Relaxed structures: Im-3m Mo(110) on F-43m BN(110)

4 cells of Mo(110) on 3 of BN(110), with [1-10] along [1-1-2]; the film is strained by −0.7% and −0.7% in the plane and +0.5% along its normal. The learned potential PET-MAD placed the film on the substrate, for up to three pairs of terminations. DFT then relaxed up to 6 Å on each side of the interface, with the rest of the substrate held and the rest of the film rigid, and the same atoms of each slab alone.

The interface (B33Mo24N33), relaxed in r2SCAN+rVV10:
90
Lattice="2.5531 3.6106 0 -5.1061 3.6106 0 0 0 40.32" pbc="T T F"
N -3.83 2.765 7.31
N -1.277 2.765 7.31
N 1.276 2.765 7.31
B -2.554 3.421 7.529
B 0 3.421 7.529
B -2.554 7.031 7.529
B -1.277 1.801 8.533
B -3.83 5.412 8.533
B -1.277 5.412 8.533
N 0 0.923 8.55
N -2.553 4.534 8.55
N 0 4.534 8.55
N -1.277 2.706 9.857
N 1.276 2.706 9.857
B -2.553 3.607 9.873
B 0 3.607 9.873
N -1.277 6.317 9.857
B -2.553 7.217 9.873
N 0 0.903 11.126
B -1.276 1.805 11.126
B 1.277 1.805 11.126
N -2.553 4.513 11.126
N 0 4.513 11.126
B -1.276 5.416 11.126
B 0 0 12.402
N -3.83 2.708 12.402
N -1.276 2.708 12.402
N 1.276 2.708 12.402
B -2.553 3.611 12.402
B 0 3.611 12.402
N 0 0.903 13.679
B -1.276 1.805 13.679
B 1.277 1.805 13.679
N -2.553 4.513 13.679
N 0 4.513 13.679
B -1.276 5.416 13.679
B 0 0 14.955
N -3.83 2.708 14.955
N -1.276 2.708 14.955
N 1.276 2.708 14.955
B -2.553 3.611 14.955
B 0 3.611 14.955
N 0 0.903 16.232
B -1.276 1.805 16.232
B 1.277 1.805 16.232
N -2.553 4.513 16.232
N 0 4.513 16.232
B -1.276 5.416 16.232
N -3.825 2.714 17.512
N -1.278 2.705 17.499
N 1.273 2.706 17.509
B -2.546 3.612 17.502
B -0.005 3.605 17.506
B 2.551 3.607 17.502
N -0.006 0.899 18.78
B -1.28 1.785 18.786
N -2.542 4.54 18.785
N -0.003 4.524 18.803
B -3.834 5.398 18.791
B -1.269 5.423 18.791
N -1.281 2.724 19.971
N 1.269 2.7 20.038
B -0.018 3.529 19.999
B -2.515 3.579 19.997
B -2.568 7.157 19.989
N -3.815 2.766 20.074
Mo -3.86 4.422 21.838
Mo -1.317 5.3 22.02
Mo -1.285 2.605 22.063
Mo 1.297 3.528 22.053
Mo -0.016 1.711 24.216
Mo -2.577 3.516 24.195
Mo -0.027 4.415 24.238
Mo -2.558 6.22 24.172
Mo 1.263 3.52 26.443
Mo -3.847 4.418 26.423
Mo -1.295 5.32 26.436
Mo -1.292 2.612 26.452
Mo -0.016 1.712 28.675
Mo -2.569 3.518 28.675
Mo -0.016 4.42 28.675
Mo -2.569 6.226 28.675
Mo -1.288 2.615 30.908
Mo 1.265 3.518 30.908
Mo -3.841 4.421 30.908
Mo -1.288 5.323 30.908
Mo -0.013 1.714 33.052
Mo -2.566 3.519 33.052
Mo -0.013 4.422 33.052
Mo -2.566 6.227 33.052

The strained slab of Im-3m Mo(110) alone (Mo24), relaxed in r2SCAN+rVV10:
24
Lattice="2.5531 3.6106 0 -5.1061 3.6106 0 0 0 24" pbc="T T F"
Mo -1.298 2.647 6.496
Mo 1.254 3.55 6.495
Mo -3.851 4.453 6.496
Mo -1.298 5.354 6.496
Mo -0.023 1.744 8.635
Mo -2.576 3.55 8.635
Mo -0.023 4.453 8.636
Mo -2.576 6.258 8.635
Mo -1.3 2.647 10.875
Mo 1.254 3.55 10.875
Mo -3.853 4.452 10.875
Mo -1.3 5.355 10.875
Mo -0.024 1.745 13.112
Mo -2.577 3.55 13.112
Mo -0.024 4.453 13.112
Mo -2.577 6.258 13.112
Mo -1.296 2.647 15.346
Mo 1.257 3.55 15.346
Mo -3.849 4.453 15.346
Mo -1.296 5.355 15.346
Mo -0.021 1.746 17.489
Mo -2.574 3.551 17.489
Mo -0.021 4.454 17.489
Mo -2.574 6.259 17.489
